Relaxed structures from a DFT study of an adlayer of CH2CHCH2 on Mo(110)

They can include metastable forms and reference structures, such as a clean host or a free molecule. Learned potentials proposed many of the starting structures, and made any amorphous part.

A slab (C12H20Mo64), relaxed in rev-vdW-DF2 with the first 32 atoms held:
96
Lattice="10.9074 0 0 -3.6358 10.2836 0 0 0 25" pbc="T T F"
Mo 0 0 6
Mo 2.727 0 6
Mo 5.454 0 6
Mo 8.181 0 6
Mo -0.909 2.571 6
Mo 1.818 2.571 6
Mo 4.545 2.571 6
Mo 7.272 2.571 6
Mo -1.818 5.142 6
Mo 0.909 5.142 6
Mo 3.636 5.142 6
Mo 6.363 5.142 6
Mo -2.727 7.713 6
Mo 0 7.713 6
Mo 2.727 7.713 6
Mo 5.454 7.713 6
Mo 0.909 1.285 8.226
Mo 3.636 1.285 8.226
Mo 6.363 1.285 8.226
Mo 9.089 1.285 8.226
Mo 0 3.856 8.226
Mo 2.727 3.856 8.226
Mo 5.454 3.856 8.226
Mo 8.181 3.856 8.226
Mo -0.909 6.427 8.226
Mo 1.818 6.427 8.226
Mo 4.545 6.427 8.226
Mo 7.272 6.427 8.226
Mo -1.818 8.998 8.226
Mo 0.909 8.998 8.226
Mo 3.636 8.998 8.226
Mo 6.363 8.998 8.226
Mo 2.74 0 10.457
Mo 8.165 0 10.455
Mo -0.897 2.553 10.477
Mo 1.802 2.571 10.455
Mo 4.566 2.557 10.477
Mo 7.285 2.571 10.458
Mo -1.797 5.128 10.477
Mo 0.922 5.142 10.458
Mo 3.648 5.123 10.477
Mo 6.347 5.141 10.455
Mo -2.715 7.694 10.476
Mo -0.016 7.712 10.455
Mo 2.748 7.699 10.477
Mo 5.467 7.713 10.458
Mo -3.615 10.27 10.477
Mo 1.83 10.265 10.477
Mo 3.616 1.311 12.584
Mo 9.124 1.306 12.615
Mo 2.762 3.877 12.615
Mo 8.16 3.882 12.584
Mo 7.306 6.448 12.614
Mo 1.798 6.453 12.585
Mo 0.944 9.018 12.615
Mo 6.342 9.024 12.584
Mo 1.018 1.279 12.656
Mo 6.358 1.251 12.749
Mo -0.004 3.822 12.749
Mo 5.563 3.85 12.656
Mo -0.8 6.421 12.656
Mo 4.541 6.393 12.749
Mo -1.822 8.964 12.748
Mo 3.745 8.992 12.656
C 4.799 0.427 14.375
C 9.344 2.998 14.375
C 2.981 5.568 14.375
C 7.527 8.14 14.374
C 7.21 0.087 14.624
H 9.244 1.884 14.615
C 0.847 2.657 14.624
H 2.881 4.454 14.614
C 5.392 5.229 14.624
H 7.429 7.026 14.614
C -0.97 7.801 14.623
H 1.063 9.596 14.614
H 0.618 1.544 14.728
H 5.165 4.115 14.728
H -1.199 6.688 14.727
H 3.346 9.257 14.729
H 3.906 0.956 14.799
H 8.451 3.528 14.799
H 2.088 6.099 14.799
H 6.634 8.67 14.798
C 6.071 0.926 14.904
C -0.291 3.497 14.903
C 4.254 6.068 14.904
C -2.108 8.641 14.903
H 8.139 0.322 15.152
H 1.776 2.892 15.151
H 6.321 5.464 15.151
H -0.04 8.036 15.15
H 6.104 1.733 15.64
H -0.257 4.303 15.641
H 4.287 6.876 15.639
H -2.074 9.449 15.638

A slab (C15H25Mo64), relaxed in rev-vdW-DF2 with the first 32 atoms held:
104
Lattice="10.9074 0 0 -3.6358 10.2836 0 0 0 25" pbc="T T F"
Mo 0 0 6
Mo 2.727 0 6
Mo 5.454 0 6
Mo 8.181 0 6
Mo -0.909 2.571 6
Mo 1.818 2.571 6
Mo 4.545 2.571 6
Mo 7.272 2.571 6
Mo -1.818 5.142 6
Mo 0.909 5.142 6
Mo 3.636 5.142 6
Mo 6.363 5.142 6
Mo -2.727 7.713 6
Mo 0 7.713 6
Mo 2.727 7.713 6
Mo 5.454 7.713 6
Mo 0.909 1.285 8.226
Mo 3.636 1.285 8.226
Mo 6.363 1.285 8.226
Mo 9.089 1.285 8.226
Mo 0 3.856 8.226
Mo 2.727 3.856 8.226
Mo 5.454 3.856 8.226
Mo 8.181 3.856 8.226
Mo -0.909 6.427 8.226
Mo 1.818 6.427 8.226
Mo 4.545 6.427 8.226
Mo 7.272 6.427 8.226
Mo -1.818 8.998 8.226
Mo 0.909 8.998 8.226
Mo 3.636 8.998 8.226
Mo 6.363 8.998 8.226
Mo 7.28 2.581 10.44
Mo 9.985 2.556 10.438
Mo 0.895 5.139 10.442
Mo 2.725 7.71 10.432
Mo 5.468 7.688 10.443
Mo 1.825 10.28 10.443
Mo 1.803 2.582 10.451
Mo 4.546 2.573 10.484
Mo 6.369 5.123 10.46
Mo 9.087 5.127 10.477
Mo 3.628 5.154 10.475
Mo -2.724 7.724 10.512
Mo -0.003 7.691 10.489
Mo -3.611 10.27 10.452
Mo -0.898 10.27 10.461
Mo 4.552 10.277 10.491
Mo 4.532 6.448 12.528
Mo 1.01 9.049 12.537
Mo 0.969 1.296 12.556
Mo 3.605 1.26 12.582
Mo 9.095 1.278 12.609
Mo 8.291 3.819 12.594
Mo 3.716 8.992 12.583
Mo 0.069 3.802 12.693
Mo 5.445 3.82 12.69
Mo 2.738 3.862 12.71
Mo 7.259 6.318 12.72
Mo -0.833 6.545 12.7
Mo -1.864 8.977 12.747
Mo 6.424 1.329 12.754
Mo 1.834 6.493 12.772
Mo 6.408 9.032 12.752
C 4.844 0.356 14.347
C 5.684 5.606 14.369
C 0.458 2.594 14.565
C 8.147 5.192 14.573
C 5.048 8.968 14.602
C 6.069 10.024 14.634
H 3.905 0.868 14.723
H 1.01 1.63 14.698
C 1.356 3.725 14.746
H 8.026 4.076 14.677
H 5.384 4.578 14.675
H 4.853 6.258 14.738
C -0.837 7.775 14.659
H 4.013 9.346 14.747
H 1.149 9.587 14.696
C 6.05 2.442 14.789
C 0.257 6.775 14.757
C 7.442 9.491 14.787
H 9.416 0.772 14.937
C 6.083 0.99 14.851
C 2.801 3.521 14.891
C 6.998 6.016 14.868
C 1.692 7.054 14.904
H -0.553 8.813 14.9
H 5.059 2.84 15.048
H -1.848 5.474 15.099
H -2.695 10.204 15.094
H -0.468 2.586 15.155
H 5.228 8.1 15.245
H 3.067 2.55 15.327
H 0.949 4.587 15.269
H -0.072 5.872 15.28
H -1.689 7.501 15.293
H 1.989 8.029 15.303
H 6.848 2.93 15.352
H 3.313 4.341 15.414
H 2.247 6.261 15.43
H 7.499 8.605 15.431
H 6.711 0.478 15.584
H 7.077 6.828 15.595

A slab (C15H25Mo64), relaxed in rev-vdW-DF2 with the first 32 atoms held:
104
Lattice="10.9074 0 0 -3.6358 10.2836 0 0 0 25" pbc="T T F"
Mo 0 0 6
Mo 2.727 0 6
Mo 5.454 0 6
Mo 8.181 0 6
Mo -0.909 2.571 6
Mo 1.818 2.571 6
Mo 4.545 2.571 6
Mo 7.272 2.571 6
Mo -1.818 5.142 6
Mo 0.909 5.142 6
Mo 3.636 5.142 6
Mo 6.363 5.142 6
Mo -2.727 7.713 6
Mo 0 7.713 6
Mo 2.727 7.713 6
Mo 5.454 7.713 6
Mo 0.909 1.285 8.226
Mo 3.636 1.285 8.226
Mo 6.363 1.285 8.226
Mo 9.089 1.285 8.226
Mo 0 3.856 8.226
Mo 2.727 3.856 8.226
Mo 5.454 3.856 8.226
Mo 8.181 3.856 8.226
Mo -0.909 6.427 8.226
Mo 1.818 6.427 8.226
Mo 4.545 6.427 8.226
Mo 7.272 6.427 8.226
Mo -1.818 8.998 8.226
Mo 0.909 8.998 8.226
Mo 3.636 8.998 8.226
Mo 6.363 8.998 8.226
Mo 5.437 0.016 10.439
Mo 4.567 2.538 10.439
Mo 7.291 2.569 10.447
Mo 10 2.554 10.44
Mo 0.901 5.141 10.449
Mo 6.381 5.133 10.444
Mo 2.699 7.727 10.428
Mo 5.451 7.693 10.441
Mo 8.177 0.008 10.494
Mo 1.835 2.552 10.487
Mo 9.092 5.124 10.472
Mo 3.62 5.153 10.452
Mo -2.73 7.723 10.514
Mo -0.011 7.71 10.507
Mo -3.621 10.269 10.469
Mo -0.908 10.271 10.454
Mo 2.787 3.884 12.541
Mo 4.486 6.456 12.515
Mo 0.937 9.031 12.539
Mo 0.979 1.319 12.589
Mo 9.086 1.301 12.61
Mo 8.28 3.834 12.615
Mo 5.465 3.881 12.563
Mo 3.661 9.012 12.555
Mo 0.012 3.842 12.736
Mo 7.21 6.314 12.743
Mo -0.914 6.519 12.696
Mo 3.7 1.327 12.781
Mo 6.366 1.366 12.761
Mo 1.766 6.466 12.763
Mo -1.897 9.017 12.751
Mo 6.376 9.039 12.756
C 5.605 5.487 14.334
C 1.779 4.514 14.472
C 0.361 2.457 14.59
H 2.672 3.84 14.64
H 5.355 4.391 14.556
C 8.035 5.107 14.607
C -1.109 7.736 14.602
C 1.404 7.768 14.557
H 1.195 8.871 14.577
C 4.888 8.957 14.573
C 5.924 9.994 14.639
H 1.321 1.875 14.661
H 7.868 3.993 14.697
H 4.731 6.062 14.734
H -0.979 8.853 14.702
H 3.863 9.386 14.715
C 0.162 7.04 14.78
C 7.293 9.512 14.841
H 9.237 0.745 14.886
C 0.523 3.865 14.874
C 6.882 5.928 14.886
C 5.144 1.013 14.973
C 3.786 1.507 15.037
C 6.341 1.798 14.994
H 2.002 5.441 15.02
H 8.955 5.373 15.131
H -2.877 10.262 15.137
H -0.447 2.004 15.168
H 2.248 7.605 15.241
H 5.027 8.079 15.216
H 1.653 10.253 15.239
H 6.254 2.834 15.329
H -1.909 7.4 15.268
H 7.22 1.304 15.427
H 3.081 0.806 15.503
H 3.688 2.515 15.454
H 0.166 6.22 15.5
H 7.376 8.62 15.473
H -0.122 4.319 15.632
H 6.915 6.722 15.638

A slab (C15H25Mo64), relaxed in rev-vdW-DF2 with the first 32 atoms held:
104
Lattice="10.9074 0 0 -3.6358 10.2836 0 0 0 25" pbc="T T F"
Mo 0 0 6
Mo 2.727 0 6
Mo 5.454 0 6
Mo 8.181 0 6
Mo -0.909 2.571 6
Mo 1.818 2.571 6
Mo 4.545 2.571 6
Mo 7.272 2.571 6
Mo -1.818 5.142 6
Mo 0.909 5.142 6
Mo 3.636 5.142 6
Mo 6.363 5.142 6
Mo -2.727 7.713 6
Mo 0 7.713 6
Mo 2.727 7.713 6
Mo 5.454 7.713 6
Mo 0.909 1.285 8.226
Mo 3.636 1.285 8.226
Mo 6.363 1.285 8.226
Mo 9.089 1.285 8.226
Mo 0 3.856 8.226
Mo 2.727 3.856 8.226
Mo 5.454 3.856 8.226
Mo 8.181 3.856 8.226
Mo -0.909 6.427 8.226
Mo 1.818 6.427 8.226
Mo 4.545 6.427 8.226
Mo 7.272 6.427 8.226
Mo -1.818 8.998 8.226
Mo 0.909 8.998 8.226
Mo 3.636 8.998 8.226
Mo 6.363 8.998 8.226
Mo 7.281 2.583 10.44
Mo 9.986 2.557 10.438
Mo 0.895 5.14 10.442
Mo 2.725 7.711 10.433
Mo 5.468 7.689 10.443
Mo 1.825 10.282 10.442
Mo 1.804 2.583 10.451
Mo 4.547 2.575 10.484
Mo 6.37 5.124 10.46
Mo 9.088 5.129 10.477
Mo 3.628 5.155 10.475
Mo -2.723 7.726 10.511
Mo -0.002 7.693 10.489
Mo -3.611 10.272 10.453
Mo -0.897 10.272 10.461
Mo 4.552 10.279 10.491
Mo 4.534 6.451 12.528
Mo 1.01 9.052 12.537
Mo 0.971 1.301 12.557
Mo 3.606 1.263 12.581
Mo 9.097 1.282 12.609
Mo 8.293 3.822 12.594
Mo 3.718 8.996 12.584
Mo 0.07 3.807 12.693
Mo 5.446 3.823 12.69
Mo 2.74 3.866 12.71
Mo 7.26 6.322 12.719
Mo -0.833 6.548 12.701
Mo -1.863 8.981 12.745
Mo 6.425 1.331 12.753
Mo 1.834 6.498 12.772
Mo 6.41 9.036 12.751
C 4.84 0.366 14.349
C 5.689 5.614 14.37
C 0.465 2.603 14.567
C 8.151 5.197 14.571
C 5.052 8.98 14.603
C 6.077 10.033 14.632
H 3.902 0.881 14.723
H 1.02 1.642 14.7
C 1.36 3.737 14.745
H 8.029 4.082 14.678
H 5.389 4.586 14.678
H 4.859 6.266 14.739
C -0.838 7.784 14.658
H 4.019 9.361 14.747
H 1.142 9.599 14.7
C 6.052 2.45 14.784
C 0.258 6.786 14.756
C 7.449 9.498 14.784
H 9.427 0.782 14.933
C 6.08 0.998 14.851
C 2.805 3.536 14.893
C 7.004 6.024 14.867
C 1.692 7.07 14.899
H -0.557 8.822 14.897
H 5.062 2.851 15.04
H -1.843 5.479 15.096
H -2.687 10.209 15.089
H -0.46 2.594 15.158
H 5.231 8.112 15.248
H 3.073 2.568 15.332
H 6.85 2.936 15.348
H 0.95 4.599 15.266
H -0.069 5.885 15.286
H -1.689 7.508 15.293
H 1.988 8.046 15.3
H 3.315 4.36 15.412
H 2.252 6.279 15.423
H 7.503 8.612 15.428
H 6.706 0.486 15.586
H 7.085 6.836 15.593

A slab (C15H25Mo64), relaxed in rev-vdW-DF2 with the first 32 atoms held:
104
Lattice="10.9074 0 0 -3.6358 10.2836 0 0 0 25" pbc="T T F"
Mo 0 0 6
Mo 2.727 0 6
Mo 5.454 0 6
Mo 8.181 0 6
Mo -0.909 2.571 6
Mo 1.818 2.571 6
Mo 4.545 2.571 6
Mo 7.272 2.571 6
Mo -1.818 5.142 6
Mo 0.909 5.142 6
Mo 3.636 5.142 6
Mo 6.363 5.142 6
Mo -2.727 7.713 6
Mo 0 7.713 6
Mo 2.727 7.713 6
Mo 5.454 7.713 6
Mo 0.909 1.285 8.226
Mo 3.636 1.285 8.226
Mo 6.363 1.285 8.226
Mo 9.089 1.285 8.226
Mo 0 3.856 8.226
Mo 2.727 3.856 8.226
Mo 5.454 3.856 8.226
Mo 8.181 3.856 8.226
Mo -0.909 6.427 8.226
Mo 1.818 6.427 8.226
Mo 4.545 6.427 8.226
Mo 7.272 6.427 8.226
Mo -1.818 8.998 8.226
Mo 0.909 8.998 8.226
Mo 3.636 8.998 8.226
Mo 6.363 8.998 8.226
Mo 5.442 -0.001 10.449
Mo 7.253 2.563 10.443
Mo 6.351 5.149 10.43
Mo 9.078 5.154 10.447
Mo -2.712 7.714 10.442
Mo 2.718 7.72 10.426
Mo -3.618 10.276 10.439
Mo 8.172 0.004 10.456
Mo -0.876 2.585 10.47
Mo 1.818 2.574 10.453
Mo 4.553 2.552 10.479
Mo 0.89 5.129 10.461
Mo 3.62 5.151 10.489
Mo 0.018 7.716 10.464
Mo 5.462 7.708 10.465
Mo -0.918 10.282 10.489
Mo 9.125 1.304 12.524
Mo 3.696 1.329 12.589
Mo 2.667 3.941 12.575
Mo 8.159 3.921 12.554
Mo -0.976 6.381 12.623
Mo 4.499 6.374 12.587
Mo 6.357 8.973 12.613
Mo -1.831 9.063 12.612
Mo 3.66 9.053 12.622
Mo 5.487 3.839 12.698
Mo -0.005 3.86 12.681
Mo 7.258 6.504 12.73
Mo 0.908 8.939 12.713
Mo 0.883 1.304 12.808
Mo 6.475 1.251 12.762
Mo 1.714 6.462 12.778
C 4.22 4.604 14.44
C -1.623 4.897 14.449
C 7.927 1.324 14.547
C 4.967 2.228 14.464
C 4.838 9.113 14.535
H 9.044 1.477 14.569
H 3.877 1.938 14.601
H 8.444 4.155 14.633
H 3.163 4.27 14.639
C -2.181 6.277 14.598
C 1.593 0.135 14.722
H 5.915 9.42 14.673
C 3.883 10.22 14.746
C 5.221 3.62 14.842
C 0.853 2.514 14.854
H 4.348 5.612 14.891
C 7.3 6.508 14.926
C 1.681 7.854 14.884
C 0.673 8.894 14.932
C 0.56 1.11 14.991
C 1.394 6.447 14.988
H -1.501 7.023 15.037
H -2.331 9.384 14.992
H 2.597 0.373 15.083
H 5.563 1.516 15.052
H 2.704 8.141 15.109
H 7.519 2.079 15.229
H 1.847 2.845 15.167
H 0.068 3.169 15.238
H -0.856 4.653 15.197
H 4.671 8.23 15.169
H -0.287 8.578 15.35
H 10.519 0.789 15.421
H 6.774 5.662 15.38
H 2.187 5.845 15.446
H 0.41 6.179 15.38
H 1.005 9.845 15.366
H 7.117 7.439 15.474
H 3.082 10.036 15.471
H 5.988 3.85 15.587

A slab (C18H30Mo64), relaxed in rev-vdW-DF2 with the first 32 atoms held:
112
Lattice="10.9074 0 0 -3.6358 10.2836 0 0 0 25" pbc="T T F"
Mo 0 0 6
Mo 2.727 0 6
Mo 5.454 0 6
Mo 8.181 0 6
Mo -0.909 2.571 6
Mo 1.818 2.571 6
Mo 4.545 2.571 6
Mo 7.272 2.571 6
Mo -1.818 5.142 6
Mo 0.909 5.142 6
Mo 3.636 5.142 6
Mo 6.363 5.142 6
Mo -2.727 7.713 6
Mo 0 7.713 6
Mo 2.727 7.713 6
Mo 5.454 7.713 6
Mo 0.909 1.285 8.226
Mo 3.636 1.285 8.226
Mo 6.363 1.285 8.226
Mo 9.089 1.285 8.226
Mo 0 3.856 8.226
Mo 2.727 3.856 8.226
Mo 5.454 3.856 8.226
Mo 8.181 3.856 8.226
Mo -0.909 6.427 8.226
Mo 1.818 6.427 8.226
Mo 4.545 6.427 8.226
Mo 7.272 6.427 8.226
Mo -1.818 8.998 8.226
Mo 0.909 8.998 8.226
Mo 3.636 8.998 8.226
Mo 6.363 8.998 8.226
Mo 4.539 2.565 10.414
Mo 9.993 2.565 10.413
Mo -2.706 7.7 10.446
Mo 2.748 7.7 10.446
Mo 0.001 0.007 10.49
Mo 2.726 0.008 10.454
Mo 5.455 0.007 10.49
Mo 8.18 0.008 10.454
Mo 1.85 2.557 10.463
Mo 7.304 2.557 10.463
Mo 0.9 5.158 10.456
Mo 3.62 5.152 10.469
Mo 6.354 5.158 10.456
Mo 9.074 5.152 10.469
Mo -0.021 7.731 10.461
Mo 5.433 7.731 10.461
Mo -0.024 3.836 12.477
Mo 5.43 3.836 12.476
Mo 0.905 9.007 12.545
Mo 6.359 9.007 12.545
Mo 0.871 1.259 12.599
Mo 6.325 1.258 12.599
Mo 1.773 6.352 12.624
Mo 7.227 6.352 12.624
Mo 2.683 3.833 12.68
Mo 8.137 3.833 12.68
Mo 3.662 1.32 12.798
Mo 9.116 1.32 12.798
Mo -0.807 6.404 12.821
Mo 4.647 6.404 12.821
Mo -1.853 8.953 12.76
Mo 3.601 8.953 12.76
H -0.077 3.852 14.481
H 5.377 3.852 14.481
C -0.465 4.908 14.492
C 4.989 4.908 14.492
C 1.996 5.295 14.542
C 7.449 5.295 14.542
C 2.038 8.66 14.577
C 7.492 8.66 14.577
C -0.26 1.432 14.688
C 5.194 1.433 14.688
H 1.995 4.208 14.742
H 7.449 4.208 14.742
C 0.639 5.823 14.68
C 6.092 5.823 14.68
C -1.113 8.025 14.805
C 4.34 8.025 14.805
H 1.264 9.389 14.838
H 6.718 9.389 14.837
C 3.801 1.106 14.95
C 9.255 1.105 14.949
C 2.93 2.249 14.871
C 8.384 2.248 14.871
C -2.074 9.086 14.9
C 3.379 9.087 14.9
H 0.438 0.653 14.983
H 5.892 0.654 14.982
H 1.807 7.679 14.984
H 7.261 7.679 14.983
H 0.037 2.379 15.15
H 5.49 2.38 15.151
H -1.251 4.926 15.248
H 4.202 4.926 15.248
H 2.697 5.779 15.23
H 8.15 5.779 15.23
H -1.502 7.066 15.174
H 3.952 7.066 15.175
H -0.143 8.252 15.228
H 5.311 8.252 15.229
H 1.921 2.121 15.259
H 7.375 2.121 15.259
H 3.403 3.152 15.266
H 8.857 3.152 15.266
H 3.515 0.197 15.478
H 8.969 0.197 15.478
H 0.523 6.58 15.455
H 5.977 6.58 15.455
H -1.859 9.983 15.48
H 3.595 9.983 15.479

A slab (C18H30Mo64), relaxed in rev-vdW-DF2 with the first 32 atoms held:
112
Lattice="10.9074 0 0 -3.6358 10.2836 0 0 0 25" pbc="T T F"
Mo 0 0 6
Mo 2.727 0 6
Mo 5.454 0 6
Mo 8.181 0 6
Mo -0.909 2.571 6
Mo 1.818 2.571 6
Mo 4.545 2.571 6
Mo 7.272 2.571 6
Mo -1.818 5.142 6
Mo 0.909 5.142 6
Mo 3.636 5.142 6
Mo 6.363 5.142 6
Mo -2.727 7.713 6
Mo 0 7.713 6
Mo 2.727 7.713 6
Mo 5.454 7.713 6
Mo 0.909 1.285 8.226
Mo 3.636 1.285 8.226
Mo 6.363 1.285 8.226
Mo 9.089 1.285 8.226
Mo 0 3.856 8.226
Mo 2.727 3.856 8.226
Mo 5.454 3.856 8.226
Mo 8.181 3.856 8.226
Mo -0.909 6.427 8.226
Mo 1.818 6.427 8.226
Mo 4.545 6.427 8.226
Mo 7.272 6.427 8.226
Mo -1.818 8.998 8.226
Mo 0.909 8.998 8.226
Mo 3.636 8.998 8.226
Mo 6.363 8.998 8.226
Mo 4.54 2.568 10.415
Mo 9.994 2.568 10.415
Mo -2.705 7.703 10.444
Mo 2.749 7.703 10.444
Mo 0.002 0.01 10.49
Mo 2.727 0.011 10.454
Mo 5.456 0.01 10.49
Mo 8.181 0.011 10.454
Mo 1.851 2.56 10.463
Mo 7.304 2.56 10.463
Mo 0.901 5.16 10.456
Mo 3.622 5.154 10.468
Mo 6.355 5.16 10.456
Mo 9.075 5.154 10.468
Mo -0.021 7.734 10.461
Mo 5.433 7.734 10.461
Mo -0.022 3.843 12.478
Mo 5.432 3.843 12.478
Mo 0.908 9.013 12.547
Mo 6.361 9.013 12.546
Mo 0.874 1.264 12.598
Mo 6.328 1.264 12.598
Mo 1.776 6.358 12.62
Mo 7.23 6.358 12.62
Mo 2.684 3.839 12.682
Mo 8.138 3.839 12.682
Mo 3.665 1.327 12.799
Mo 9.118 1.327 12.798
Mo -0.805 6.412 12.82
Mo 4.648 6.412 12.82
Mo -1.851 8.96 12.759
Mo 3.602 8.959 12.76
H -0.071 3.868 14.484
H 5.381 3.868 14.484
C -0.46 4.924 14.493
C 4.994 4.924 14.493
C 2.001 5.309 14.542
C 7.454 5.308 14.541
C 2.043 8.677 14.58
C 7.498 8.676 14.578
C -0.25 1.448 14.686
C 5.203 1.448 14.686
H 1.997 4.223 14.745
H 7.45 4.221 14.743
C 0.644 5.839 14.678
C 6.098 5.839 14.677
C -1.108 8.038 14.806
C 4.345 8.039 14.807
H 1.271 9.408 14.838
H 6.724 9.407 14.835
C 2.941 2.27 14.87
C 8.395 2.268 14.869
C -2.067 9.102 14.899
C 3.386 9.103 14.9
H 0.448 0.669 14.985
H 5.901 0.669 14.983
C 3.81 1.125 14.951
C 9.265 1.123 14.95
H 1.812 7.698 14.99
H 7.266 7.697 14.989
H 0.049 2.395 15.145
H 5.503 2.395 15.145
H -1.246 4.944 15.248
H 4.208 4.946 15.249
H 2.702 5.793 15.229
H 8.156 5.791 15.229
H -1.497 7.083 15.183
H 3.957 7.083 15.184
H -0.136 8.267 15.226
H 5.317 8.268 15.227
H 1.934 2.145 15.264
H 7.388 2.142 15.264
H 3.418 3.173 15.261
H 8.87 3.172 15.259
H 5.984 6.598 15.45
H 3.523 0.22 15.485
H 8.978 0.218 15.483
H 0.529 6.598 15.451
H -1.849 10.002 15.471
H 3.605 10.003 15.472

A slab (C18H30Mo64), relaxed in rev-vdW-DF2 with the first 32 atoms held:
112
Lattice="10.9074 0 0 -3.6358 10.2836 0 0 0 25" pbc="T T F"
Mo 0 0 6
Mo 2.727 0 6
Mo 5.454 0 6
Mo 8.181 0 6
Mo -0.909 2.571 6
Mo 1.818 2.571 6
Mo 4.545 2.571 6
Mo 7.272 2.571 6
Mo -1.818 5.142 6
Mo 0.909 5.142 6
Mo 3.636 5.142 6
Mo 6.363 5.142 6
Mo -2.727 7.713 6
Mo 0 7.713 6
Mo 2.727 7.713 6
Mo 5.454 7.713 6
Mo 0.909 1.285 8.226
Mo 3.636 1.285 8.226
Mo 6.363 1.285 8.226
Mo 9.089 1.285 8.226
Mo 0 3.856 8.226
Mo 2.727 3.856 8.226
Mo 5.454 3.856 8.226
Mo 8.181 3.856 8.226
Mo -0.909 6.427 8.226
Mo 1.818 6.427 8.226
Mo 4.545 6.427 8.226
Mo 7.272 6.427 8.226
Mo -1.818 8.998 8.226
Mo 0.909 8.998 8.226
Mo 3.636 8.998 8.226
Mo 6.363 8.998 8.226
Mo -0.903 2.556 10.429
Mo 4.544 2.562 10.403
Mo 0.924 5.163 10.435
Mo 8.176 7.712 10.43
Mo 4.545 10.279 10.446
Mo 2.698 0.013 10.454
Mo 5.467 0.001 10.485
Mo 10.894 0.007 10.49
Mo 7.31 2.537 10.465
Mo 1.805 2.569 10.494
Mo -1.798 5.128 10.463
Mo 6.358 5.143 10.46
Mo 3.622 5.151 10.475
Mo -0.016 7.72 10.461
Mo 2.749 7.695 10.454
Mo 5.436 7.723 10.473
Mo 5.449 3.806 12.488
Mo 0.905 9.012 12.528
Mo 6.354 1.252 12.627
Mo 0.904 1.371 12.622
Mo 8.238 3.839 12.615
Mo 2.757 3.904 12.582
Mo 7.259 6.316 12.618
Mo 1.819 6.394 12.65
Mo -0.846 6.471 12.639
Mo 6.344 9.078 12.571
Mo 3.67 1.273 12.742
Mo -0.056 3.92 12.701
Mo -1.861 8.932 12.749
Mo 9.081 1.286 12.781
Mo 3.611 8.918 12.761
Mo 4.71 6.367 12.861
H 5.432 3.805 14.493
C 5.103 4.883 14.538
C 7.598 5.124 14.505
C 2.062 5.217 14.532
C 1.996 8.462 14.505
C 7.46 8.738 14.536
H 7.547 4.004 14.63
C 2.465 1.708 14.652
H 2.457 4.192 14.689
C 0.597 5.225 14.653
C 6.274 5.717 14.732
C 4.934 1.421 14.752
C -1.194 7.852 14.765
C 4.355 7.944 14.771
H 1.21 9.175 14.786
H 6.808 9.583 14.824
C 3.612 0.84 14.872
H 1.47 1.261 14.879
C -0.117 3.995 14.908
H 1.747 7.476 14.913
H 7.094 7.773 14.881
C 3.318 8.938 14.89
C -2.077 8.986 14.896
H 5.729 0.735 15.061
H 7.567 1.424 15.138
C 8.653 1.578 15.052
H 0.159 6.12 15.09
H -1.65 6.906 15.079
H 4.022 6.945 15.093
H 5.059 2.395 15.23
H 2.533 2.674 15.162
H 8.37 5.502 15.187
H -0.216 7.984 15.228
H 5.303 8.209 15.227
H 8.843 2.632 15.266
H 0.45 3.152 15.308
H 4.324 4.928 15.305
H 2.603 5.831 15.265
H -0.137 10.143 15.32
H -1.074 4.121 15.413
H 6.214 6.472 15.521
H -1.844 9.835 15.532
H 3.45 9.814 15.522
C 9.335 0.755 16.073
H 5.349 10.006 16.174
C 10.304 1.126 16.933
H -0.209 2.143 16.971
H 10.71 0.414 17.654
